Relaxed surfaces of InAsS (Pnma)

Miller indices refer to the conventional cell with roughly a = 7.2 Å, b = 3.8 Å, c = 10.2 Å. A slab's termination, or an adsorbate's site, needn't be the most stable one. Unless it was free, the lattice is the bulk crystal's, which may come from another functional.

A (001) slab (8 As, 8 In and 8 S atoms), relaxed in LDA:
24
Lattice="3.7951 0 0 0 7.1551 0 0 0 32.4602" pbc="T T F"
S 2.846 3.221 7.141
As 0.949 0.102 7.796
In 0.949 4.681 7.757
As 2.846 7.072 9.463
In 2.846 2.482 9.661
S 0.949 3.973 10.254
S 0.949 0.417 12.171
In 2.846 6.054 12.664
As 2.846 3.485 12.898
As 0.949 3.65 14.557
In 0.949 1.08 14.744
S 2.846 6.713 15.218
S 2.846 3.135 17.243
In 0.949 4.657 17.716
As 0.949 0.073 17.903
As 2.846 7.063 19.562
In 2.846 2.476 19.796
S 0.949 3.995 20.289
S 0.949 0.395 22.206
In 2.846 6.059 22.799
As 2.846 3.494 22.997
In 0.949 1.103 24.703
As 0.949 3.68 24.664
S 2.846 6.799 25.319
